Relaxed structures from a DFT study of these cases:
- tetrakis(dimethylamido)zirconium adsorbed on a full inhibitor layer of (dimethylamino)trimethylsilane (bound by SiMe3(NMe2) + H* → SiC3H9* + C2H7N; 2.8 per nm²) on amorphous SiO2 with 4.1 OH per nm²
- the reaction O-H* + Zr(NMe2)4 → O-Zr(NMe2)3* + HNMe2 (Zr(NMe2)4 = tetrakis(dimethylamido)zirconium) at a full inhibitor layer of (dimethylamino)trimethylsilane (bound by SiMe3(NMe2) + H* → SiC3H9* + C2H7N; 2.8 per nm²) on amorphous SiO2 with 4.1 OH per nm²
- the reaction O-[C3H9Si]* + Zr(NMe2)4 → O-Zr(NMe2)3* + [C3H9Si]NMe2 (Zr(NMe2)4 = tetrakis(dimethylamido)zirconium) at a full inhibitor layer of (dimethylamino)trimethylsilane (bound by SiMe3(NMe2) + H* → SiC3H9* + C2H7N; 2.8 per nm²) on amorphous SiO2 with 4.1 OH per nm²
- tetrakis(dimethylamido)zirconium adsorbed on a full inhibitor layer of (dimethylamino)trimethylsilane (bound by SiMe3(NMe2) + H* → SiC3H9* + C2H7N; 2.8 per nm²), less one molecule per cell, on amorphous SiO2 with 4.1 OH per nm²
- the reaction O-H* + Zr(NMe2)4 → O-Zr(NMe2)3* + HNMe2 (Zr(NMe2)4 = tetrakis(dimethylamido)zirconium) at a full inhibitor layer of (dimethylamino)trimethylsilane (bound by SiMe3(NMe2) + H* → SiC3H9* + C2H7N; 2.8 per nm²), less one molecule per cell, on amorphous SiO2 with 4.1 OH per nm²
- the reaction O-[C3H9Si]* + Zr(NMe2)4 → O-Zr(NMe2)3* + [C3H9Si]NMe2 (Zr(NMe2)4 = tetrakis(dimethylamido)zirconium) at a full inhibitor layer of (dimethylamino)trimethylsilane (bound by SiMe3(NMe2) + H* → SiC3H9* + C2H7N; 2.8 per nm²), less one molecule per cell, on amorphous SiO2 with 4.1 OH per nm²

They can include metastable forms and reference structures, such as a clean host or a free molecule. Learned potentials proposed many of the starting structures, and made any amorphous part.

A slab (C20H68N4O60Si33Zr), relaxed in r2SCAN+rVV10 with the first 34 atoms held:
186
Lattice="12.0481 0 0 -0.1842 12.0409 0 0 0 32.5" pbc="T T F"
H 6.495 8.504 6
H 1.397 2.37 6.221
H 5.891 4.253 6.189
H 11.44 11.547 6.236
O 0.269 11.591 6.618
O 0.771 2.226 6.933
O 8.161 3.645 7.092
H 10.633 4.226 7.212
Si 6.606 3.958 7.436
Si 6.571 8.685 7.449
Si 0.771 0.764 7.654
O 7.192 10.182 7.744
H 2.94 4.14 7.884
Si 9.444 3.98 8.027
O 5.941 2.668 8.148
O 7.549 7.546 8.092
O 5.076 8.57 8.086
O 2.237 0.405 8.21
O 6.488 5.182 8.481
O 9.145 0.083 8.704
O 11.695 0.874 8.784
O 9.067 5.368 8.81
O 3.884 10.753 8.875
O 9.703 2.679 8.951
Si 7.654 6.183 8.968
Si 7.948 10.878 9.001
Si 3.326 0.06 9.347
Si 10.2 1.178 9.301
Si 4.285 9.267 9.312
O 8.806 9.659 9.647
O 2.968 8.441 9.835
O 6.863 11.426 10.101
O 5.329 9.28 10.562
O 2.308 11.819 10.685
Si 3.001 4.302 9.328
O 2.985 5.896 9.472
O 4.465 1.168 9.663
Si 5.349 2.524 9.653
O 4.371 3.754 9.984
O 1.797 3.584 10.142
O 7.304 6.458 10.517
Si 2.835 7.025 10.588
O 6.54 2.653 10.748
O 10.335 1.106 10.909
Si 9.219 9.499 11.216
O 1.397 6.783 11.312
O 10.69 10.048 11.53
O 11.746 3.271 11.557
O 4.135 7.03 11.579
O 9.039 3.197 11.743
Si 1.315 3.312 11.666
O 9.024 7.979 11.702
Si 7.114 11.487 11.717
Si 10.448 2.383 11.915
Si 7.69 7.09 11.94
Si 4.982 8.391 11.908
Si 7.595 2.479 11.957
Si 2.012 0.291 12.135
O 7.891 0.895 12.061
O 8.207 10.386 12.096
O 1.992 1.926 12.214
O 0.321 11.856 12.391
O 6.422 7.966 12.52
O 1.737 4.565 12.637
Si 1.182 6.098 12.783
O 5.915 11.222 12.777
O 4.011 9.248 12.864
Si 11.39 10.666 12.853
O 8.015 5.979 13.048
O 2.761 11.605 13.249
O 10.684 1.895 13.425
O 7.04 2.895 13.422
O 0.217 9.421 13.413
O 11.756 6.034 13.466
O 1.939 7.198 13.721
Si 3.381 10.269 13.945
O 10.34 11.354 13.905
Si 1.146 8.486 14.364
Si 5.932 11.339 14.42
Si 10.182 0.81 14.511
H 4.301 3.575 14.637
Si 8.354 6.176 14.631
H 1.469 2.284 14.736
O 6.048 0.866 14.786
O 8.622 1.164 14.793
Si 7.22 1.971 14.759
O 9.729 7.036 14.767
H 6.684 7.642 14.844
H 5.138 5.109 14.917
O 2.329 9.452 14.865
Si 11.254 6.546 14.953
O 4.541 10.719 14.956
O 7.148 10.58 15.137
H 1.081 11.494 15.187
C 4.571 4.31 15.401
O 8.67 4.795 15.368
O 7.124 6.955 15.356
O 0.118 7.83 15.427
H 0.643 3.493 15.717
H 7.982 4.183 15.686
C 1.239 2.58 15.764
H 3.643 4.743 15.781
O 10.915 1.012 15.919
O 6.973 2.914 16.051
O 11.421 5.411 16.069
H 2.19 2.813 16.246
H 9.485 8.868 16.191
C 1.072 11.647 16.265
H 10.062 10.527 16.367
H 3.783 7.923 16.533
Si 0.365 1.18 16.614
H 2.112 11.661 16.599
Si 7.626 10.415 16.742
H 0.578 10.784 16.719
Si 5.566 3.526 16.763
C 9.366 9.786 16.764
H 4.355 1.354 16.906
H 2.645 6.626 16.91
H 8.536 0.702 17.299
H 10.091 2.963 17.286
C 3.491 7.207 17.316
H 6.559 8.229 17.291
H 5.397 9.557 17.385
H 4.329 6.53 17.47
C 7.767 0.008 17.64
H 6.798 0.503 17.566
C 4.62 2.156 17.599
H 6.718 5.562 17.589
C 6.431 9.269 17.591
H 2.293 9.565 17.597
Si 11.097 5.223 17.693
H 8.905 4.156 17.785
H 9.653 9.583 17.8
H 9.33 6.956 17.888
H 3.695 2.566 18.017
C 9.92 3.805 17.958
H 1.29 4.2 18.031
C 6.192 4.717 18.039
H 1.131 8.291 17.991
H 10.922 7.646 18.229
C 2.041 8.801 18.343
H 5.185 1.727 18.429
C 10.295 6.763 18.364
C 0.18 1.345 18.457
C 0.687 4.953 18.542
N 3.143 7.877 18.544
H 1.268 5.878 18.584
H 6.884 4.196 18.707
H 5.388 5.121 18.659
H 6.569 9.338 18.674
H 7.765 11.849 18.701
H 11.529 0.587 18.822
H 11.886 2.316 18.801
H 1.151 1.146 18.922
H 9.976 3.441 18.987
H 3.879 10.995 18.988
H 1.782 9.319 19.278
H 10.113 6.641 19.436
H 5.474 11.525 19.537
H 0.53 4.614 19.57
C 4.489 11.174 19.877
H 7.285 6.175 20.214
H 6.93 7.901 20.346
H 4.031 12 20.444
Zr 3.89 8.066 20.451
N 4.593 9.98 20.676
C 6.751 6.928 20.813
N 5.333 6.646 20.893
H 5.543 4.544 21.027
H 1.886 6.012 20.959
H 0.458 6.959 21.382
H 4.009 5.19 21.631
C 5.082 5.388 21.562
H 6.413 10.487 21.644
C 1.488 6.718 21.696
H 7.222 6.945 21.81
N 2.321 7.894 21.783
C 5.38 10.183 21.874
H 0.792 9.195 22.453
H 5.439 9.258 22.463
H 4.946 10.956 22.525
H 5.486 5.381 22.586
H 1.422 6.185 22.658
C 1.805 8.857 22.725
H 2.45 9.738 22.764
H 1.741 8.44 23.742

A slab (C20H68N4O60Si33Zr), relaxed in r2SCAN+rVV10 with the first 34 atoms held:
186
Lattice="12.0481 0 0 -0.1842 12.0409 0 0 0 32.5" pbc="T T F"
H 6.495 8.504 6
H 1.397 2.37 6.221
H 5.891 4.253 6.189
H 11.44 11.547 6.236
O 0.269 11.591 6.618
O 0.771 2.226 6.933
O 8.161 3.645 7.092
H 10.633 4.226 7.212
Si 6.606 3.958 7.436
Si 6.571 8.685 7.449
Si 0.771 0.764 7.654
O 7.192 10.182 7.744
H 2.94 4.14 7.884
Si 9.444 3.98 8.027
O 5.941 2.668 8.148
O 7.549 7.546 8.092
O 5.076 8.57 8.086
O 2.237 0.405 8.21
O 6.488 5.182 8.481
O 9.145 0.083 8.704
O 11.695 0.874 8.784
O 9.067 5.368 8.81
O 3.884 10.753 8.875
O 9.703 2.679 8.951
Si 7.654 6.183 8.968
Si 7.948 10.878 9.001
Si 3.326 0.06 9.347
Si 10.2 1.178 9.301
Si 4.285 9.267 9.312
O 8.806 9.659 9.647
O 2.968 8.441 9.835
O 6.863 11.426 10.101
O 5.329 9.28 10.562
O 2.308 11.819 10.685
Si 3.003 4.302 9.329
O 2.982 5.896 9.475
O 4.465 1.168 9.662
Si 5.35 2.523 9.654
O 4.375 3.756 9.983
O 1.801 3.579 10.143
O 7.294 6.462 10.51
Si 2.833 7.025 10.59
O 6.538 2.646 10.754
O 10.337 1.105 10.908
Si 9.22 9.501 11.215
O 1.396 6.78 11.316
O 10.689 10.051 11.536
O 11.748 3.27 11.554
O 4.135 7.031 11.579
O 9.039 3.197 11.734
Si 1.317 3.309 11.667
O 9.027 7.978 11.692
Si 7.113 11.486 11.719
Si 10.448 2.385 11.912
Si 7.693 7.09 11.929
Si 4.984 8.391 11.909
Si 7.598 2.475 11.96
Si 2.013 0.288 12.137
O 7.897 0.892 12.066
O 8.203 10.38 12.096
O 1.993 1.924 12.217
O 0.323 11.854 12.396
O 6.426 7.962 12.518
O 1.739 4.563 12.637
Si 1.182 6.095 12.789
O 5.917 11.228 12.783
O 4.02 9.245 12.873
Si 11.388 10.669 12.861
O 8.03 5.966 13.02
O 2.766 11.597 13.244
O 10.677 1.904 13.424
O 7.054 2.889 13.429
O 0.211 9.422 13.425
O 11.759 6.022 13.478
O 1.937 7.198 13.724
O 10.338 11.364 13.908
Si 3.383 10.265 13.952
Si 1.144 8.485 14.37
Si 5.934 11.338 14.427
Si 10.196 0.821 14.52
H 4.295 3.582 14.63
Si 8.358 6.184 14.602
O 9.725 7.054 14.745
O 6.065 0.865 14.799
O 8.638 1.174 14.83
Si 7.231 1.975 14.774
H 1.54 2.397 14.795
H 5.174 5.106 14.821
H 6.672 7.631 14.75
O 2.33 9.448 14.87
Si 11.244 6.547 14.957
O 4.54 10.726 14.963
O 7.142 10.566 15.143
H 1.177 11.568 15.182
O 7.111 6.966 15.291
C 4.593 4.348 15.352
O 8.672 4.812 15.355
O 0.117 7.823 15.432
H 7.982 4.197 15.664
H 3.68 4.825 15.716
C 1.253 2.659 15.818
H 0.617 3.543 15.768
O 10.964 1.026 15.909
O 6.974 2.936 16.05
O 11.371 5.418 16.085
H 9.594 9.007 16.145
H 2.169 2.927 16.348
C 1.138 11.699 16.262
H 10.053 10.692 16.399
Si 0.405 1.214 16.621
H 2.168 11.702 16.626
Si 5.582 3.607 16.742
Si 7.625 10.392 16.743
H 0.635 10.826 16.683
C 9.407 9.89 16.755
H 4.367 1.451 16.934
H 2.28 6.804 16.898
H 3.993 7.27 16.906
H 6.533 8.173 17.088
H 10.105 2.887 17.193
H 8.325 0.723 17.386
H 6.796 5.64 17.46
C 3.169 6.908 17.542
H 3.114 9.551 17.504
H 6.603 0.359 17.577
C 4.626 2.267 17.614
H 9.043 6.888 17.575
C 6.542 9.139 17.59
H 8.8 3.932 17.72
Si 10.89 5.217 17.671
H 1.455 8.985 17.718
H 5.512 9.493 17.684
C 7.427 11.994 17.68
H 9.701 9.664 17.784
C 9.847 3.69 17.884
H 3.432 5.906 17.89
H 3.695 2.679 18.015
C 6.224 4.855 17.959
C 9.909 6.703 18.216
H 10.525 7.604 18.22
C 2.43 9.074 18.222
H 1.107 4.385 18.251
C 0.207 1.365 18.465
H 5.188 1.855 18.455
H 5.42 5.344 18.514
H 6.931 8.984 18.6
H 6.873 4.366 18.69
C 0.406 5.106 18.679
H 0.909 6.076 18.731
N 2.918 7.784 18.663
H 7.582 11.785 18.743
H 11.533 0.627 18.825
H 11.94 2.346 18.811
H 1.169 1.137 18.934
H 9.941 3.304 18.902
H 2.309 9.759 19.07
H 9.534 6.548 19.232
H 0.186 4.797 19.706
H 4.318 3.939 20.071
H 2.735 4.7 20.28
H 0.379 8.601 20.284
H 5.567 8.672 20.347
H 5.211 10.399 20.413
H 11.406 7.214 20.685
Zr 3.148 7.434 20.692
C 3.709 4.54 20.763
C 5.208 9.472 21.009
H 6.326 5.08 21.081
N 4.34 5.804 21.084
C 0.12 7.9 21.084
N 1.291 7.192 21.548
N 3.896 9.151 21.526
H 3.529 3.925 21.658
C 5.623 5.634 21.721
H 5.954 9.585 21.811
H 3.26 11.143 21.84
H 6.07 6.605 21.947
H 11.695 8.478 21.893
H 0.231 5.49 22.229
C 3.355 10.183 22.373
C 0.967 6.233 22.579
H 5.538 5.077 22.666
H 2.366 9.894 22.732
H 1.861 5.691 22.9
H 3.994 10.368 23.25
H 0.535 6.72 23.466

A slab (C20H68N4O60Si33Zr), relaxed in r2SCAN+rVV10 with the first 34 atoms held:
186
Lattice="12.0481 0 0 -0.1842 12.0409 0 0 0 32.5" pbc="T T F"
H 6.495 8.504 6
H 1.397 2.37 6.221
H 5.891 4.253 6.189
H 11.44 11.547 6.236
O 0.269 11.591 6.618
O 0.771 2.226 6.933
O 8.161 3.645 7.092
H 10.633 4.226 7.212
Si 6.606 3.958 7.436
Si 6.571 8.685 7.449
Si 0.771 0.764 7.654
O 7.192 10.182 7.744
H 2.94 4.14 7.884
Si 9.444 3.98 8.027
O 5.941 2.668 8.148
O 7.549 7.546 8.092
O 5.076 8.57 8.086
O 2.237 0.405 8.21
O 6.488 5.182 8.481
O 9.145 0.083 8.704
O 11.695 0.874 8.784
O 9.067 5.368 8.81
O 3.884 10.753 8.875
O 9.703 2.679 8.951
Si 7.654 6.183 8.968
Si 7.948 10.878 9.001
Si 3.326 0.06 9.347
Si 10.2 1.178 9.301
Si 4.285 9.267 9.312
O 8.806 9.659 9.647
O 2.968 8.441 9.835
O 6.863 11.426 10.101
O 5.329 9.28 10.562
O 2.308 11.819 10.685
Si 3.001 4.302 9.327
O 2.985 5.896 9.47
O 4.465 1.168 9.663
Si 5.349 2.524 9.654
O 4.37 3.754 9.984
O 1.794 3.586 10.14
O 7.306 6.459 10.517
Si 2.835 7.024 10.586
O 6.538 2.653 10.75
O 10.334 1.106 10.909
Si 9.219 9.5 11.215
O 1.396 6.781 11.308
O 10.688 10.057 11.526
O 11.744 3.27 11.556
O 4.136 7.029 11.576
O 9.035 3.196 11.744
Si 1.313 3.312 11.665
O 9.027 7.98 11.703
Si 7.112 11.485 11.718
Si 10.445 2.384 11.915
Si 7.694 7.089 11.941
Si 4.984 8.389 11.908
Si 7.591 2.477 11.96
Si 2.014 0.293 12.135
O 7.888 0.893 12.062
O 8.206 10.384 12.096
O 1.994 1.928 12.211
O 0.324 11.858 12.394
O 6.424 7.962 12.52
O 1.734 4.566 12.635
Si 1.18 6.098 12.779
O 5.916 11.217 12.781
O 4.011 9.245 12.863
Si 11.388 10.671 12.851
O 8.022 5.974 13.045
O 2.769 11.608 13.245
O 10.681 1.898 13.426
O 7.037 2.889 13.427
O 0.211 9.419 13.403
O 11.751 6.038 13.458
O 1.935 7.198 13.718
Si 3.381 10.268 13.941
O 10.341 11.359 13.906
Si 1.14 8.488 14.355
Si 5.934 11.331 14.425
Si 10.182 0.814 14.514
H 4.315 3.521 14.633
Si 8.357 6.155 14.631
H 1.482 2.293 14.732
O 6.048 0.859 14.789
O 8.62 1.159 14.795
Si 7.218 1.966 14.764
O 9.726 7.024 14.776
H 6.674 7.605 14.85
H 5.119 5.074 14.906
Si 11.256 6.543 14.95
O 2.322 9.456 14.856
O 4.54 10.711 14.959
O 7.145 10.569 15.146
H 1.08 11.52 15.154
C 4.564 4.268 15.394
O 8.681 4.768 15.354
O 7.118 6.918 15.357
O 0.113 7.834 15.42
H 0.652 3.502 15.71
H 7.993 4.168 15.695
C 1.246 2.589 15.759
H 3.623 4.685 15.759
O 10.915 1.024 15.922
O 6.974 2.904 16.059
O 11.443 5.407 16.062
H 2.194 2.818 16.248
H 9.525 8.907 16.167
C 1.075 11.66 16.234
H 3.903 7.934 16.407
H 10.064 10.575 16.373
Si 0.371 1.187 16.606
H 2.117 11.677 16.56
H 2.638 6.733 16.694
Si 7.632 10.402 16.748
H 0.59 10.788 16.679
Si 5.562 3.51 16.768
C 9.386 9.813 16.757
H 4.355 1.337 16.924
C 3.514 7.223 17.15
H 8.471 0.712 17.313
H 10.126 2.989 17.336
H 4.278 6.467 17.321
H 6.596 8.192 17.271
H 5.429 9.511 17.422
H 2.551 9.697 17.494
H 6.743 0.448 17.593
C 4.622 2.142 17.613
H 6.706 5.56 17.574
C 6.469 9.224 17.598
Si 11.152 5.247 17.697
C 7.546 12.029 17.655
H 8.952 4.201 17.819
H 1.237 8.55 17.808
H 9.679 9.597 17.788
H 9.394 6.985 17.86
H 3.698 2.551 18.033
C 9.965 3.844 17.994
C 6.178 4.719 18.032
H 1.311 4.16 18.056
H 10.986 7.687 18.168
C 2.194 8.934 18.195
C 10.362 6.807 18.338
H 5.19 1.715 18.443
H 1.381 5.881 18.447
N 3.172 7.881 18.385
C 0.21 1.339 18.453
C 0.759 4.984 18.514
H 5.372 5.131 18.645
H 6.868 4.207 18.709
H 6.631 9.267 18.679
H 7.743 11.831 18.714
H 11.573 0.571 18.823
H 11.91 2.304 18.81
H 1.189 1.148 18.901
H 10.021 3.496 19.03
H 4.102 10.874 18.955
H 1.969 9.446 19.148
H 10.186 6.723 19.415
H 0.636 4.755 19.577
H 5.513 11.479 19.828
C 4.502 11.059 19.955
H 0.57 7.495 20.1
H 7.163 6.12 20.334
Zr 3.742 7.969 20.341
H 3.886 11.845 20.422
H 6.807 7.843 20.523
N 4.523 9.849 20.739
N 5.171 6.58 20.895
C 6.594 6.851 20.928
H 5.333 4.467 20.962
C 0.7 7.473 21.183
H 3.779 5.129 21.5
C 4.859 5.301 21.501
H 0.263 6.529 21.548
N 2.094 7.587 21.533
H 0.097 8.29 21.613
H 6.99 6.815 21.956
H 6.107 10.46 22.005
C 5.073 10.083 22.058
H 5.209 5.249 22.544
H 5.103 9.155 22.64
H 4.486 10.817 22.633
C 2.289 7.564 22.967
H 3.353 7.64 23.219
H 1.921 6.626 23.412
H 1.769 8.393 23.473

A slab (C12H44O60Si33), relaxed in r2SCAN+rVV10 with the first 34 atoms held:
149
Lattice="12.0481 0 0 -0.1842 12.0409 0 0 0 27.5" pbc="T T F"
H 6.495 8.504 6
H 1.397 2.37 6.221
H 5.891 4.253 6.189
H 11.44 11.547 6.235
O 0.269 11.591 6.618
O 0.771 2.226 6.933
O 8.161 3.645 7.092
H 10.633 4.226 7.212
Si 6.606 3.958 7.436
Si 6.571 8.685 7.449
Si 0.771 0.764 7.654
O 7.192 10.182 7.743
H 2.94 4.14 7.884
Si 9.444 3.98 8.027
O 5.941 2.668 8.148
O 7.549 7.546 8.092
O 5.076 8.57 8.086
O 2.237 0.405 8.21
O 6.488 5.182 8.481
O 9.145 0.083 8.704
O 11.695 0.874 8.784
O 9.067 5.368 8.81
O 3.884 10.753 8.875
O 9.703 2.679 8.951
Si 7.654 6.183 8.968
Si 7.948 10.878 9
Si 3.326 0.06 9.347
Si 10.2 1.178 9.301
Si 4.285 9.267 9.312
O 8.806 9.659 9.647
O 2.968 8.441 9.835
O 6.863 11.426 10.101
O 5.329 9.28 10.562
O 2.308 11.819 10.685
Si 3.005 4.3 9.327
O 3.003 5.895 9.464
O 4.468 1.165 9.662
Si 5.352 2.521 9.654
O 4.372 3.749 9.987
O 1.797 3.588 10.141
O 7.298 6.454 10.515
Si 2.841 7.022 10.58
O 6.542 2.648 10.75
O 10.333 1.102 10.909
Si 9.212 9.497 11.218
O 1.396 6.771 11.285
O 10.683 10.043 11.54
O 11.747 3.26 11.559
O 4.134 7.031 11.579
O 9.041 3.196 11.741
Si 1.315 3.308 11.665
O 9.019 7.976 11.698
Si 7.11 11.49 11.718
Si 10.447 2.377 11.919
Si 7.688 7.085 11.937
Si 4.981 8.392 11.909
Si 7.597 2.478 11.96
Si 2.001 0.286 12.134
O 7.894 0.894 12.068
O 8.196 10.38 12.097
O 1.994 1.922 12.21
O 0.304 11.863 12.38
O 6.421 7.961 12.519
O 1.733 4.564 12.633
Si 1.177 6.098 12.758
O 5.906 11.237 12.775
O 4.017 9.252 12.867
Si 11.382 10.672 12.859
O 8.018 5.971 13.043
O 2.732 11.589 13.255
O 10.672 1.895 13.433
O 7.049 2.902 13.425
O 11.741 6.049 13.417
O 0.223 9.436 13.423
O 1.933 7.197 13.695
O 10.33 11.358 13.91
Si 3.373 10.264 13.95
Si 1.147 8.479 14.357
Si 5.918 11.357 14.418
Si 10.176 0.812 14.525
H 4.221 3.505 14.597
Si 8.35 6.194 14.625
H 1.526 2.118 14.739
H 5.122 5.021 14.728
O 6.044 0.884 14.786
O 8.619 1.178 14.821
Si 7.217 1.988 14.769
O 9.732 7.042 14.754
H 6.687 7.671 14.762
Si 11.254 6.535 14.916
O 2.34 9.426 14.873
O 4.525 10.746 14.955
O 7.123 10.587 15.14
C 4.541 4.286 15.292
O 7.123 7.01 15.311
H 1.003 11.306 15.324
O 8.65 4.831 15.397
O 0.122 7.809 15.412
H 0.716 3.372 15.674
H 7.963 4.21 15.701
H 3.64 4.788 15.657
C 1.295 2.45 15.755
O 10.918 1 15.931
O 11.431 5.369 15.999
O 6.955 2.944 16.051
H 2.246 2.681 16.237
H 9.456 8.909 16.185
H 9.989 10.574 16.416
C 1.002 11.521 16.391
Si 0.364 1.112 16.647
Si 5.536 3.596 16.703
H 2.043 11.508 16.722
C 9.309 9.805 16.786
Si 7.56 10.401 16.753
H 0.476 10.704 16.891
H 4.345 1.429 16.972
H 6.402 8.229 17.146
H 8.404 0.697 17.363
H 10.086 3.016 17.358
H 6.667 5.693 17.392
H 5.34 9.604 17.482
H 6.662 0.456 17.556
C 4.614 2.265 17.621
Si 11.188 5.246 17.643
C 6.364 9.231 17.57
C 7.454 12.024 17.667
H 9.597 9.578 17.816
H 8.964 4.273 17.859
C 6.081 4.917 17.887
H 9.499 7.046 17.872
H 3.693 2.682 18.04
C 9.971 3.885 18.007
H 1.33 4.103 17.973
H 11.13 7.693 18.081
H 1.454 5.849 18.19
H 5.206 5.403 18.327
C 10.484 6.84 18.297
C 0.828 4.976 18.39
C 0.172 1.371 18.479
H 5.203 1.881 18.456
H 6.599 9.156 18.636
H 6.673 4.497 18.703
H 7.593 11.821 18.734
H 11.92 2.371 18.778
H 11.488 0.662 18.876
H 1.132 1.151 18.957
H 10.051 3.553 19.045
H 10.365 6.773 19.383
H 0.771 4.847 19.474

A slab (C12H44O60Si33), relaxed in r2SCAN+rVV10 with the first 34 atoms held:
149
Lattice="12.0481 0 0 -0.1842 12.0409 0 0 0 27.5" pbc="T T F"
H 6.495 8.504 6
H 1.397 2.37 6.221
H 5.891 4.253 6.189
H 11.44 11.547 6.235
O 0.269 11.591 6.618
O 0.771 2.226 6.933
O 8.161 3.645 7.092
H 10.633 4.226 7.212
Si 6.606 3.958 7.436
Si 6.571 8.685 7.449
Si 0.771 0.764 7.654
O 7.192 10.182 7.743
H 2.94 4.14 7.884
Si 9.444 3.98 8.027
O 5.941 2.668 8.148
O 7.549 7.546 8.092
O 5.076 8.57 8.086
O 2.237 0.405 8.21
O 6.488 5.182 8.481
O 9.145 0.083 8.704
O 11.695 0.874 8.784
O 9.067 5.368 8.81
O 3.884 10.753 8.875
O 9.703 2.679 8.951
Si 7.654 6.183 8.968
Si 7.948 10.878 9
Si 3.326 0.06 9.347
Si 10.2 1.178 9.301
Si 4.285 9.267 9.312
O 8.806 9.659 9.647
O 2.968 8.441 9.835
O 6.863 11.426 10.101
O 5.329 9.28 10.562
O 2.308 11.819 10.685
Si 3.006 4.3 9.327
O 3.005 5.895 9.462
O 4.467 1.165 9.662
Si 5.352 2.521 9.654
O 4.373 3.749 9.987
O 1.798 3.589 10.142
O 7.298 6.453 10.515
Si 2.841 7.021 10.579
O 6.542 2.646 10.75
O 10.332 1.102 10.909
Si 9.211 9.497 11.218
O 1.397 6.769 11.283
O 10.681 10.042 11.542
O 11.747 3.261 11.558
O 4.133 7.031 11.579
O 9.041 3.195 11.74
Si 1.315 3.308 11.665
O 9.019 7.975 11.699
Si 7.11 11.49 11.718
Si 10.447 2.377 11.918
Si 7.688 7.084 11.937
Si 4.98 8.392 11.909
Si 7.597 2.478 11.959
Si 2 0.286 12.133
O 7.895 0.894 12.069
O 8.195 10.379 12.097
O 1.993 1.922 12.21
O 0.303 11.862 12.381
O 6.421 7.962 12.518
O 1.732 4.564 12.634
Si 1.176 6.098 12.757
O 5.905 11.238 12.774
O 4.018 9.251 12.868
Si 11.381 10.672 12.86
O 8.015 5.972 13.045
O 2.73 11.588 13.255
O 10.672 1.895 13.432
O 7.049 2.903 13.423
O 11.74 6.048 13.415
O 0.22 9.437 13.427
O 1.931 7.197 13.694
O 10.329 11.359 13.911
Si 3.372 10.263 13.95
Si 1.146 8.478 14.358
Si 5.916 11.357 14.418
Si 10.175 0.814 14.525
H 4.224 3.525 14.592
Si 8.345 6.206 14.626
H 1.51 2.124 14.732
H 5.117 5.044 14.746
O 6.043 0.885 14.787
O 8.618 1.181 14.822
Si 7.216 1.989 14.768
O 9.732 7.047 14.752
H 6.697 7.699 14.757
Si 11.252 6.534 14.914
O 2.34 9.424 14.873
O 4.523 10.745 14.955
O 7.121 10.586 15.14
C 4.538 4.299 15.298
O 7.122 7.032 15.306
H 1.002 11.31 15.316
O 8.636 4.847 15.41
O 0.124 7.803 15.413
H 0.722 3.379 15.683
H 7.95 4.22 15.7
H 3.634 4.792 15.667
C 1.294 2.451 15.753
O 10.917 1.001 15.931
O 6.952 2.947 16.048
O 11.421 5.364 15.993
H 2.252 2.671 16.226
H 9.455 8.913 16.207
H 9.98 10.584 16.416
C 1.002 11.523 16.383
Si 0.364 1.112 16.645
Si 5.533 3.599 16.703
H 2.043 11.509 16.714
C 9.304 9.817 16.797
Si 7.551 10.404 16.756
H 0.477 10.703 16.882
H 4.333 1.435 16.969
H 6.428 8.219 17.171
H 8.359 0.717 17.355
H 10.103 2.992 17.357
H 6.684 5.681 17.399
H 5.329 9.579 17.439
H 6.624 0.436 17.563
C 4.609 2.268 17.619
Si 11.167 5.241 17.636
C 6.357 9.23 17.568
C 7.428 12.027 17.667
H 8.955 4.23 17.845
H 9.454 7.02 17.845
H 9.594 9.605 17.829
C 6.083 4.914 17.891
H 3.693 2.688 18.044
C 9.969 3.863 18
H 1.321 4.126 17.985
H 11.075 7.688 18.065
H 1.422 5.875 18.201
H 5.211 5.411 18.324
C 10.438 6.828 18.28
H 5.202 1.878 18.45
C 0.804 4.994 18.397
C 0.176 1.368 18.477
H 6.56 9.189 18.642
H 6.664 4.487 18.713
H 7.581 11.83 18.733
H 11.94 2.372 18.778
H 11.478 0.671 18.871
H 1.13 1.13 18.956
H 10.051 3.538 19.04
H 10.311 6.764 19.364
H 0.74 4.866 19.48
